Relaxed structures from a DFT study of an O vacancy in amorphous InGaZnO4 (cooled at 270 K/ps)

They can include metastable forms and reference structures, such as a clean host or a free molecule. Learned potentials proposed many of the starting structures, and made any amorphous part.

A periodic cell (Ga24In24O95Zn24, charge +2), relaxed in r2SCAN:
167
Lattice="13.0612 0 0 0 13.0612 0 0 0 13.0612" pbc="T T T"
In 2.012 12.245 0.049
Ga 1.169 2.595 0.18
O 2.379 4.232 0.232
In 7.004 7.309 0.318
O 10.536 13.043 0.263
Ga 6.777 4.005 0.483
O 10.553 10.102 0.533
O 12.505 1.693 0.58
O 3.317 10.825 0.696
Ga 11.625 11.544 0.658
O 8.343 8.816 0.817
O 5.424 8.478 1.119
O 7.677 12.262 1.243
In 6.809 10.326 1.485
O 5.316 4.053 1.606
In 12.566 6.155 1.649
O 11.893 8.06 1.738
O 8.075 4.077 1.783
In 5.621 0.144 1.991
Ga 11.553 1.038 2.081
O 1.586 2.689 2.097
In 3.264 4.325 2.129
O 2.062 12.729 2.097
In 9.944 9.033 2.227
O 11.54 4.491 2.292
O 11.981 12.275 2.366
O 6.757 6.742 2.456
Zn 8.543 0.137 2.649
O 4.257 1.571 2.638
O 9.848 1.625 2.592
Zn 9.764 3.715 2.593
O 5.287 11.251 2.59
O 1.255 5.441 2.672
Ga 2.501 1.281 2.845
Ga 4.975 7.615 2.769
O 3.259 8.431 2.781
O 1.076 10.226 2.791
In 3.304 10.524 2.77
Zn 6.645 4.861 2.921
Ga 12.871 8.985 3.009
O 8.118 10.053 3.214
In 0.108 3.665 3.286
O 4.102 6.031 3.347
O 6.865 0.752 3.572
In 0.761 12.083 3.599
O 12.287 1.744 3.664
Zn 7.589 8.048 3.755
O 11.358 9.793 3.791
In 2.187 7.006 3.906
O 9.447 7.787 3.873
Zn 4.909 2.53 4.198
O 0.253 7.641 4.151
O 5.763 8.581 4.157
O 3.244 3.64 4.299
O 9.353 12.567 4.364
O 1.708 0.871 4.484
Zn 11.007 11.602 4.477
O 6.19 4.04 4.618
O 9.726 3.637 4.697
O 2.87 11.367 4.694
In 9.82 1.506 4.845
Ga 10.394 8.754 5.133
In 8.025 10.901 5.129
O 12.599 12.51 5.244
In 4.572 5.278 5.335
Ga 6.531 0.604 5.391
Ga 13.019 1.441 5.448
O 0.096 3.554 5.378
Zn 7.928 3.739 5.499
O 4.781 1.162 5.617
O 2.443 5.884 5.747
O 2.248 8.523 5.877
O 9.941 10.396 5.904
O 7.953 1.718 5.964
O 11.233 7.466 6.033
Zn 0.002 8.126 6.009
Ga 5.683 8.615 5.984
In 3 0.154 6.082
In 2.101 3.733 6.132
Zn 11.256 3.794 6.06
Ga 2.905 10.194 6.153
O 7.483 9.064 6.265
O 6.75 12.055 6.275
O 11.3 1.739 6.369
O 5.397 6.863 6.432
O 4.645 9.953 6.739
O 1.452 1.646 6.839
Zn 13.046 11.593 6.901
O 12.587 9.731 7.034
O 4.122 4.064 7.065
Ga 2.369 7.153 7.113
O 1.95 11.536 7.107
O 7.709 4.535 7.235
Zn 10.407 6.677 7.439
O 10.719 4.803 7.605
Zn 10.259 11.247 7.677
Zn 5.979 3.871 7.756
O 0.605 7.119 7.807
Zn 5.586 11.363 7.75
Zn 7.96 1.391 7.939
Ga 8.062 8.764 8.026
O 4.099 12.749 8.063
O 1.417 4.146 8.158
O 11.806 12.328 8.168
O 6.201 2.038 8.294
O 9.129 12.964 8.317
Ga 9.088 4.363 8.422
Zn 5.508 6.784 8.387
O 3.492 6.736 8.47
O 9.061 7.306 8.53
In 10.906 1.205 8.59
Zn 13.053 5.385 8.596
Ga 1.158 2.15 8.657
O 8.963 10.207 8.654
Ga 4.641 1.317 8.789
In 0.268 9.075 8.796
O 6.448 8.389 8.87
O 2.391 9.333 8.875
O 9.241 2.58 8.986
O 12.45 2.585 9.028
In 3.311 4.612 9.093
In 2.443 11.54 9.191
O 3.148 2.423 9.296
O 5.43 5.025 9.344
O 1.384 0.45 9.532
O 6.168 11.044 9.699
In 8.25 11.784 9.835
Zn 12.742 12.53 9.985
O 8.566 4.963 10.137
O 11.941 5.583 10.125
O 0.557 10.842 10.082
In 2.899 7.788 10.233
Zn 8.915 6.904 10.431
O 4.972 0.904 10.576
Zn 11.969 3.655 10.643
O 2.315 5.777 10.631
Ga 6.282 9.177 10.597
O 11.321 0.469 10.651
Zn 6.669 4.934 10.729
O 12.724 8.47 10.718
Zn 2.803 1.126 10.854
Zn 8.893 3.063 10.947
O 4.742 8.213 11.093
O 7.835 0.319 11.223
O 3.103 11.921 11.152
Ga 11.921 6.94 11.373
O 7.704 8.201 11.401
O 8.985 10.851 11.537
In 5.152 11.983 11.471
Ga 6.396 1.354 11.723
O 0.559 3.455 11.666
Ga 0.612 9.792 11.652
O 10.546 2.966 11.817
O 10.23 7.591 11.753
O 7.073 3.033 11.923
Ga 1.372 5.092 12.025
O 2.12 8.795 11.956
Ga 11.269 1.345 12.239
Ga 9.332 9.209 12.244
O 5.957 10.292 12.318
O 6.704 5.54 12.512
O 2.157 1.173 12.616
O 13.059 6.21 12.678
Zn 8.759 12.391 12.711
In 4.026 9.209 12.8
O 0.166 11.179 12.817
O 5.475 0.411 13.011

A periodic cell (Ga24In24O95Zn24, charge +2), relaxed in HSE06:
167
Lattice="13.0612 0 0 0 13.0612 0 0 0 13.0612" pbc="T T T"
In 2.013 12.246 0.045
Ga 1.163 2.6 0.171
O 2.383 4.263 0.223
O 10.537 13.037 0.242
In 6.989 7.315 0.322
Ga 6.771 4.01 0.482
O 10.552 10.095 0.547
O 12.493 1.704 0.573
Ga 11.622 11.542 0.644
O 3.237 10.779 0.712
O 8.34 8.807 0.832
O 5.411 8.472 1.116
O 7.678 12.238 1.251
In 6.81 10.32 1.5
O 5.297 4.051 1.585
In 12.555 6.157 1.643
O 8.062 4.071 1.781
O 11.896 8.054 1.776
In 5.609 0.132 1.995
Ga 11.558 1.042 2.075
O 1.597 2.711 2.078
In 3.259 4.343 2.115
O 2.038 12.752 2.077
In 9.947 9.034 2.235
O 11.544 4.501 2.295
O 11.982 12.282 2.343
O 6.745 6.74 2.447
O 5.258 11.238 2.54
O 4.253 1.552 2.645
O 9.859 1.612 2.603
Zn 9.758 3.712 2.597
Zn 8.542 0.126 2.655
O 1.238 5.458 2.667
Ga 2.493 1.292 2.832
Ga 4.969 7.618 2.772
O 3.259 8.43 2.814
O 1.069 10.235 2.841
In 3.286 10.512 2.778
Zn 6.62 4.853 2.906
Ga 12.868 8.989 3.039
O 8.112 10.048 3.225
In 0.112 3.673 3.272
O 4.092 6.029 3.337
O 6.855 0.716 3.566
O 12.329 1.748 3.632
In 0.745 12.11 3.568
Zn 7.594 8.032 3.74
O 11.348 9.795 3.796
In 2.18 7.002 3.904
O 9.454 7.795 3.876
Zn 4.875 2.528 4.21
O 0.272 7.662 4.182
O 5.772 8.567 4.156
O 3.222 3.651 4.289
O 9.354 12.565 4.375
O 1.713 0.866 4.47
Zn 11.007 11.6 4.499
O 6.166 4.044 4.608
O 9.702 3.616 4.688
O 2.908 11.378 4.692
In 9.799 1.5 4.849
Ga 10.395 8.755 5.138
In 8.036 10.888 5.136
O 12.612 12.513 5.228
In 4.564 5.281 5.323
Ga 6.524 0.586 5.381
Ga 13.02 1.448 5.425
O 0.097 3.555 5.359
Zn 7.906 3.729 5.496
O 4.777 1.144 5.612
O 2.449 5.901 5.745
O 2.272 8.544 5.888
O 9.941 10.396 5.909
O 7.939 1.701 5.957
Zn 0.014 8.137 6.041
Ga 5.691 8.611 5.978
In 2.997 0.154 6.063
In 2.088 3.752 6.122
Zn 11.248 3.777 6.064
O 11.238 7.506 6.073
Ga 2.927 10.211 6.146
O 11.298 1.729 6.34
O 7.486 9.057 6.273
O 6.758 12.042 6.26
O 5.368 6.867 6.422
O 4.659 9.947 6.736
O 1.463 1.659 6.816
Zn 0.001 11.611 6.897
O 4.105 4.074 7.042
Ga 2.422 7.179 7.104
O 12.616 9.75 7.062
O 1.972 11.549 7.105
O 7.649 4.518 7.228
Zn 10.417 6.64 7.441
O 10.613 4.771 7.564
Zn 10.261 11.245 7.693
Zn 5.593 11.356 7.746
Zn 5.941 3.831 7.754
O 0.675 7.166 7.833
Zn 7.959 1.379 7.935
Ga 8.066 8.758 8.031
O 4.106 12.737 8.075
O 1.445 4.136 8.161
O 11.808 12.343 8.159
O 6.188 2.005 8.285
Ga 9.027 4.344 8.405
Zn 5.515 6.771 8.375
O 9.13 12.959 8.35
O 3.503 6.737 8.482
O 9.073 7.311 8.525
In 10.9 1.202 8.603
Ga 1.17 2.139 8.636
O 8.953 10.207 8.653
Ga 4.638 1.297 8.805
Zn 0.212 5.493 8.754
In 0.312 9.109 8.807
O 6.461 8.369 8.885
O 2.424 9.356 8.907
O 9.226 2.573 8.986
O 12.464 2.553 9.018
In 3.325 4.603 9.079
In 2.466 11.55 9.195
O 3.161 2.423 9.294
O 5.413 5.008 9.348
O 1.412 0.45 9.516
O 6.178 11.029 9.707
In 8.252 11.764 9.847
Zn 12.762 12.544 9.963
O 8.534 4.964 10.123
O 11.976 5.604 10.123
O 0.585 10.857 10.09
In 2.913 7.79 10.234
Zn 8.914 6.913 10.42
O 11.342 0.475 10.647
O 4.972 0.909 10.594
Zn 11.98 3.655 10.611
O 2.226 5.784 10.568
Ga 6.277 9.166 10.603
Zn 6.647 4.931 10.742
O 12.734 8.489 10.711
Zn 2.812 1.123 10.858
Zn 8.897 3.098 10.946
O 4.739 8.205 11.108
O 7.788 0.268 11.236
O 3.127 11.922 11.159
Ga 11.928 6.963 11.37
O 7.696 8.197 11.419
O 8.995 10.833 11.537
In 5.176 11.987 11.461
Ga 6.393 1.35 11.744
O 0.548 3.477 11.682
O 10.235 7.596 11.743
Ga 0.632 9.796 11.651
O 10.556 2.964 11.79
O 7.071 3.024 11.935
O 2.13 8.786 11.947
Ga 1.36 5.11 12.028
Ga 11.267 1.346 12.232
Ga 9.328 9.199 12.257
O 5.933 10.291 12.319
O 6.702 5.547 12.521
O 2.131 1.17 12.606
O 13.053 6.232 12.685
Zn 8.755 12.369 12.716
In 4.026 9.223 12.798
O 0.17 11.176 12.815
O 5.477 0.398 13.023

A periodic cell (Ga24In24O95Zn24, charge +2), relaxed in r2SCAN:
167
Lattice="13.0612 0 0 0 13.0612 0 0 0 13.0612" pbc="T T T"
Ga 1.179 2.597 0.13
O 2.409 4.268 0.153
O 10.584 13.029 0.235
In 7.099 7.236 0.402
O 12.538 1.677 0.537
Ga 6.78 3.976 0.493
O 10.597 10.092 0.512
O 3.392 10.814 0.646
Ga 11.677 11.532 0.628
O 8.401 8.809 0.862
O 5.563 8.552 1.137
O 7.731 12.189 1.254
O 5.331 4.039 1.645
In 12.616 6.162 1.618
In 6.912 10.277 1.68
O 8.103 4.092 1.769
O 11.96 8.067 1.764
In 5.651 0.107 1.913
Ga 11.585 1.028 2.035
O 1.617 2.714 2.035
O 2.094 12.721 2.038
In 3.27 4.374 2.08
O 11.583 4.501 2.244
In 10.028 9.016 2.242
O 12.018 12.264 2.339
O 4.287 1.544 2.529
O 9.884 1.629 2.541
O 6.817 6.743 2.506
Zn 8.585 0.147 2.623
Zn 9.801 3.727 2.566
O 1.31 5.468 2.644
O 5.332 11.25 2.618
O 3.33 8.447 2.707
In 3.335 10.547 2.721
Ga 2.53 1.288 2.766
Ga 5.051 7.654 2.782
O 1.124 10.217 2.787
Zn 6.694 4.852 2.927
Ga 12.93 8.978 3.052
In 0.141 3.671 3.248
O 4.161 6.072 3.34
O 8.241 10.028 3.304
O 6.9 0.818 3.448
O 12.314 1.752 3.618
In 0.804 12.094 3.559
Zn 7.68 8.006 3.836
O 11.413 9.781 3.817
In 2.261 7.041 3.895
O 9.535 7.76 3.902
Zn 4.934 2.562 4.067
O 3.271 3.663 4.236
O 0.314 7.628 4.188
O 5.86 8.606 4.169
O 9.401 12.58 4.342
O 1.74 0.899 4.413
Zn 11.049 11.606 4.452
O 6.227 4.041 4.609
O 2.91 11.41 4.633
O 9.771 3.656 4.654
In 9.876 1.529 4.794
Ga 10.459 8.744 5.175
In 8.109 10.924 5.189
O 12.642 12.526 5.198
Ga 6.562 0.666 5.262
O 0.121 3.575 5.335
In 4.63 5.289 5.314
Ga 13.055 1.456 5.403
O 4.809 1.194 5.493
Zn 7.988 3.765 5.489
O 2.511 5.903 5.732
O 2.425 8.528 5.802
O 7.994 1.736 5.882
O 10.013 10.399 5.923
In 3.032 0.204 6.018
Zn 0.022 8.019 6.046
Ga 5.727 8.666 6.003
In 2.128 3.763 6.081
Zn 11.296 3.809 6.074
O 11.235 7.454 6.132
Ga 2.971 10.235 6.085
O 6.784 12.135 6.159
O 11.345 1.743 6.327
O 5.426 6.905 6.427
O 7.514 9.111 6.355
O 4.706 10.042 6.699
O 1.476 1.668 6.781
Zn 0.018 11.578 6.832
O 4.161 4.064 7.022
O 12.673 9.707 6.972
O 1.979 11.536 7.041
Ga 2.513 7.204 7.078
O 7.695 4.54 7.22
Zn 10.381 6.615 7.511
O 10.615 4.745 7.579
Zn 5.626 11.526 7.634
Zn 6.001 3.827 7.72
Zn 10.323 11.217 7.701
Zn 7.974 1.31 7.831
O 0.757 7.168 7.799
O 4.053 12.834 7.976
O 1.474 4.136 8.122
Ga 8.084 8.796 8.121
O 11.872 12.315 8.125
O 6.235 1.993 8.223
O 9.193 12.929 8.24
Ga 9.043 4.291 8.442
Zn 5.591 6.723 8.368
In 10.943 1.188 8.523
O 3.574 6.729 8.471
Ga 1.174 2.172 8.604
O 9.03 7.296 8.584
O 9.057 10.193 8.733
Ga 4.669 1.332 8.77
Zn 0.346 5.529 8.843
In 0.35 9.113 8.755
O 9.221 2.491 8.923
O 6.422 8.41 8.937
O 2.48 9.346 8.875
O 12.463 2.568 8.999
In 3.378 4.592 9.043
In 2.462 11.579 9.113
O 3.174 2.437 9.268
O 5.481 4.981 9.347
O 1.401 0.478 9.48
O 6.267 11.538 9.455
In 8.31 11.839 9.823
Zn 12.782 12.55 9.939
O 0.601 10.859 10.039
O 11.974 5.623 10.09
O 8.588 4.882 10.153
In 2.911 7.757 10.22
O 2.086 5.77 10.439
Zn 8.984 6.783 10.473
O 11.32 0.422 10.61
O 4.972 0.967 10.568
Zn 11.918 3.673 10.569
O 12.782 8.486 10.671
Ga 6.231 8.767 10.733
Zn 2.816 1.147 10.814
Zn 6.724 4.833 10.762
Zn 8.853 2.631 10.898
O 3.101 11.966 11.076
O 8.047 0.543 11.215
In 5.161 11.932 11.23
Ga 11.957 6.979 11.347
O 4.714 7.792 11.26
O 7.757 8.039 11.491
Ga 0.66 9.811 11.608
O 8.862 10.841 11.575
Ga 6.407 1.306 11.712
O 10.529 2.911 11.735
O 0.509 3.463 11.651
O 10.277 7.616 11.746
O 7.022 3.002 11.946
O 2.163 8.809 11.922
O 5.795 10.128 11.938
Ga 1.343 5.089 11.975
Ga 11.311 1.329 12.188
Ga 9.348 9.212 12.258
O 6.687 5.514 12.543
O 2.193 1.187 12.585
O 0.028 6.251 12.654
Zn 8.793 12.412 12.714
In 4.055 9.126 12.818
O 0.22 11.183 12.786
O 5.58 0.194 12.91
In 2.087 12.241 13.051

A periodic cell (Ga24In24O95Zn24, charge +2), relaxed in HSE06:
167
Lattice="13.0612 0 0 0 13.0612 0 0 0 13.0612" pbc="T T T"
Ga 1.18 2.596 0.136
O 2.403 4.28 0.169
O 10.591 13.016 0.223
In 7.085 7.252 0.404
O 12.531 1.681 0.539
Ga 6.778 3.989 0.489
O 10.602 10.085 0.52
Ga 11.681 11.528 0.625
O 3.347 10.792 0.654
O 8.4 8.81 0.872
O 5.559 8.568 1.135
O 7.735 12.17 1.262
O 5.314 4.051 1.622
In 12.618 6.158 1.615
In 6.918 10.277 1.719
O 8.09 4.083 1.773
O 11.965 8.052 1.789
In 5.643 0.101 1.91
Ga 11.598 1.03 2.041
O 1.622 2.719 2.035
O 2.083 12.733 2.03
In 3.269 4.386 2.08
In 10.037 9.005 2.235
O 11.594 4.508 2.254
O 12.028 12.269 2.328
O 4.289 1.535 2.531
O 6.8 6.747 2.494
Zn 8.586 0.142 2.628
O 9.901 1.619 2.555
Zn 9.799 3.724 2.566
O 1.302 5.48 2.648
O 5.311 11.247 2.584
O 3.33 8.449 2.735
In 3.323 10.537 2.722
Ga 2.531 1.291 2.763
Ga 5.045 7.66 2.783
O 1.117 10.225 2.802
Zn 6.666 4.849 2.911
Ga 12.93 8.981 3.062
In 0.149 3.677 3.245
O 4.155 6.075 3.34
O 8.242 10.026 3.322
O 6.892 0.789 3.441
In 0.808 12.103 3.547
O 12.348 1.757 3.604
Zn 7.681 7.994 3.82
O 11.405 9.783 3.805
In 2.26 7.04 3.9
O 9.538 7.764 3.888
Zn 4.908 2.557 4.084
O 3.258 3.671 4.232
O 0.336 7.655 4.207
O 5.865 8.601 4.168
O 1.753 0.887 4.41
O 9.406 12.581 4.35
Zn 11.054 11.609 4.453
O 6.209 4.05 4.604
O 2.921 11.402 4.631
O 9.756 3.638 4.654
In 9.863 1.524 4.8
Ga 10.453 8.751 5.159
In 8.121 10.917 5.198
O 12.657 12.52 5.187
Ga 6.558 0.647 5.251
O 0.128 3.577 5.324
In 4.622 5.293 5.311
Ga 13.059 1.458 5.389
O 4.806 1.169 5.485
Zn 7.968 3.753 5.487
O 2.512 5.905 5.728
O 2.442 8.529 5.82
O 7.983 1.722 5.872
O 10.016 10.399 5.921
In 3.029 0.197 6.015
Ga 5.73 8.666 5.996
In 2.123 3.773 6.078
Zn 11.288 3.798 6.066
O 11.227 7.48 6.128
Zn 0.017 8.025 6.066
Ga 2.983 10.235 6.083
O 6.792 12.122 6.143
O 11.344 1.738 6.308
O 5.411 6.908 6.419
O 7.515 9.105 6.357
O 4.715 10.04 6.696
O 1.481 1.675 6.764
Zn 0.025 11.579 6.833
O 4.153 4.076 7.01
O 12.691 9.71 7.004
O 1.994 11.532 7.043
Ga 2.519 7.2 7.077
O 7.686 4.519 7.223
Zn 10.364 6.61 7.482
O 10.591 4.746 7.563
Zn 5.627 11.532 7.628
Zn 5.988 3.815 7.732
Zn 10.316 11.222 7.71
Zn 7.978 1.318 7.829
O 0.77 7.174 7.806
O 4.047 12.836 7.977
O 1.483 4.133 8.119
Ga 8.079 8.798 8.123
O 11.868 12.326 8.116
O 6.224 1.978 8.216
O 9.197 12.939 8.266
Ga 9.034 4.288 8.443
Zn 5.577 6.722 8.359
In 10.946 1.188 8.533
O 3.564 6.724 8.479
Ga 1.179 2.168 8.586
O 9.04 7.313 8.577
O 9.031 10.208 8.726
Ga 4.666 1.324 8.781
In 0.38 9.112 8.767
O 9.229 2.494 8.923
Zn 0.374 5.541 8.858
O 6.424 8.401 8.945
O 2.493 9.348 8.912
O 12.471 2.558 8.992
In 3.379 4.587 9.036
In 2.463 11.58 9.115
O 3.179 2.441 9.264
O 5.469 4.977 9.349
O 1.413 0.479 9.463
O 6.273 11.595 9.451
In 8.306 11.842 9.829
Zn 12.792 12.553 9.921
O 0.612 10.861 10.04
O 8.574 4.897 10.139
O 11.999 5.623 10.104
In 2.923 7.746 10.232
O 2.1 5.763 10.449
Zn 8.987 6.794 10.465
O 11.345 0.436 10.608
O 4.968 0.98 10.58
Zn 11.929 3.668 10.574
O 12.799 8.488 10.67
Ga 6.222 8.745 10.736
Zn 2.81 1.146 10.812
Zn 6.718 4.833 10.768
Zn 8.856 2.603 10.902
O 3.104 11.973 11.072
O 8.041 0.549 11.225
In 5.159 11.946 11.213
Ga 11.965 6.987 11.346
O 4.711 7.777 11.277
O 7.752 8.044 11.503
Ga 0.677 9.811 11.605
O 8.868 10.838 11.569
Ga 6.403 1.307 11.723
O 10.531 2.898 11.73
O 0.511 3.473 11.672
O 10.285 7.631 11.734
O 2.175 8.806 11.919
O 5.753 10.129 11.886
O 7.011 3.002 11.954
Ga 1.346 5.095 11.984
Ga 11.315 1.322 12.192
Ga 9.346 9.214 12.265
O 6.706 5.527 12.549
O 2.172 1.179 12.58
O 0.029 6.257 12.661
Zn 8.791 12.4 12.72
In 4.059 9.143 12.808
O 0.226 11.178 12.783
O 5.592 0.179 12.911
In 2.084 12.241 13.054

A periodic cell (Ga24In24O95Zn24, charge +2), relaxed in r2SCAN:
167
Lattice="13.0612 0 0 0 13.0612 0 0 0 13.0612" pbc="T T T"
Ga 0.992 2.376 0.105
In 1.928 12.036 0.091
O 2.794 5.96 0.282
O 10.493 13.02 0.27
Ga 6.812 4.174 0.395
In 3.141 8.181 0.442
O 12.382 1.709 0.534
O 10.381 10.116 0.582
O 3.276 10.468 0.609
O 8.284 8.595 0.716
Ga 11.539 11.491 0.676
O 5.144 8.022 1.109
O 7.776 12.273 1.279
O 5.333 4.268 1.527
In 12.487 6.194 1.622
In 7.02 10.292 1.551
O 1.809 2.897 1.75
O 11.957 8.14 1.661
O 8.079 4.151 1.751
In 3.3 4.64 1.937
In 5.726 0.157 2.014
O 2.11 12.893 1.965
Ga 11.563 1.017 2.071
In 9.923 8.851 2.158
O 11.546 4.497 2.271
O 5.307 11.228 2.339
O 12.012 12.27 2.339
O 2.891 8.305 2.493
Zn 8.646 0.165 2.637
O 4.382 1.63 2.552
Zn 9.759 3.749 2.6
O 1.199 5.46 2.612
Ga 2.604 1.446 2.714
O 9.917 1.656 2.656
O 1.151 10.331 2.678
In 3.491 10.324 2.841
Zn 6.708 4.888 2.922
Ga 5.058 7.561 2.892
Ga 12.945 9.088 2.927
In 0.195 3.686 3.179
O 6.674 6.767 3.314
O 8.131 9.881 3.288
O 4.001 6.097 3.37
O 12.546 1.742 3.484
In 0.947 12.172 3.541
O 6.961 0.675 3.602
O 11.415 9.837 3.712
In 2.099 6.97 3.913
O 9.688 7.709 3.887
O 0.226 7.744 4.117
Zn 7.822 7.967 4.148
O 4.984 8.981 4.077
Zn 4.856 2.555 4.177
O 3.171 3.65 4.196
O 1.86 0.975 4.379
Zn 11.142 11.644 4.351
O 9.448 12.555 4.353
O 6.176 3.977 4.587
O 2.902 11.39 4.616
O 9.708 3.636 4.675
In 9.792 1.506 4.902
Ga 10.613 8.777 5.092
In 8.143 10.937 5.123
In 4.584 5.262 5.241
O 12.721 12.575 5.161
O 0.102 3.561 5.287
Ga 6.555 0.609 5.406
Ga 0.015 1.481 5.363
Zn 7.917 3.752 5.477
O 4.81 1.163 5.567
O 2.427 5.903 5.737
O 2.298 8.562 5.832
Ga 5.533 8.709 5.822
O 7.442 8.939 5.948
O 10.019 10.367 5.879
O 7.967 1.719 5.993
Zn 11.295 3.798 6.013
Zn 0.135 8.205 6.009
In 3.034 0.208 6.068
In 2.089 3.764 6.084
O 11.383 7.546 6.131
Ga 2.924 10.257 6.114
O 5.312 6.936 6.238
O 6.804 12.038 6.246
O 11.361 1.744 6.312
O 4.642 10.028 6.748
O 1.468 1.659 6.785
Zn 0.049 11.696 6.861
O 4.14 4.078 6.968
O 12.725 9.824 6.99
Ga 2.499 7.199 7.074
O 2.016 11.598 7.08
O 7.639 4.543 7.205
Zn 10.534 6.583 7.407
O 10.623 4.718 7.529
Zn 5.954 3.752 7.67
Zn 10.286 11.257 7.66
Zn 5.634 11.397 7.743
O 0.774 7.228 7.844
Ga 8.095 8.692 7.774
Zn 7.988 1.326 7.973
O 1.454 4.171 8.11
O 11.85 12.349 8.142
O 4.158 12.764 8.079
O 6.213 1.948 8.23
Zn 5.602 6.624 8.152
O 9.183 12.931 8.336
Ga 9.037 4.315 8.372
O 3.61 6.749 8.431
O 9.075 7.262 8.356
O 8.829 10.216 8.426
O 6.424 8.319 8.501
In 10.956 1.21 8.635
Ga 1.274 2.117 8.644
In 0.386 9.155 8.758
Ga 4.656 1.321 8.857
Zn 0.419 5.604 8.898
O 2.537 9.393 8.878
O 9.253 2.546 8.971
In 3.351 4.606 9.017
O 3.141 2.454 9.203
O 12.597 2.486 9.193
In 2.602 11.544 9.206
O 5.457 4.963 9.268
O 1.521 0.387 9.491
O 6.19 10.961 9.628
In 8.216 11.727 9.808
Zn 12.857 12.553 9.945
O 8.563 4.938 10.083
O 12.016 5.577 10.111
Ga 6.273 9.169 10.146
O 0.665 10.849 10.102
In 3.096 7.849 10.191
Zn 8.925 6.891 10.278
O 2.14 5.87 10.43
O 11.351 0.36 10.635
O 12.588 8.523 10.587
O 4.868 1.137 10.656
Zn 12.138 3.694 10.701
Zn 6.671 4.878 10.686
Zn 2.941 0.944 10.928
Zn 8.862 3.022 10.95
O 7.743 8.338 11.016
O 4.924 8.272 11.094
O 7.875 0.329 11.189
Ga 11.858 6.978 11.305
O 3.166 11.874 11.252
O 9.145 10.855 11.437
Ga 0.513 9.725 11.599
Ga 6.335 1.179 11.73
O 10.603 2.937 11.705
O 10.165 7.58 11.665
O 1.975 8.613 11.865
O 7.046 2.961 11.971
O 0.811 3.74 11.969
Ga 1.49 5.471 12.123
Ga 11.171 1.27 12.177
Ga 9.256 9.187 12.183
O 6.769 5.694 12.392
In 4.814 11.307 12.355
O 1.852 0.962 12.459
O 6.389 10.105 12.604
O 12.979 6.358 12.66
In 6.54 7.743 12.688
Zn 8.727 12.321 12.658
O 0.074 11.028 12.848
O 5.44 0.185 13.028
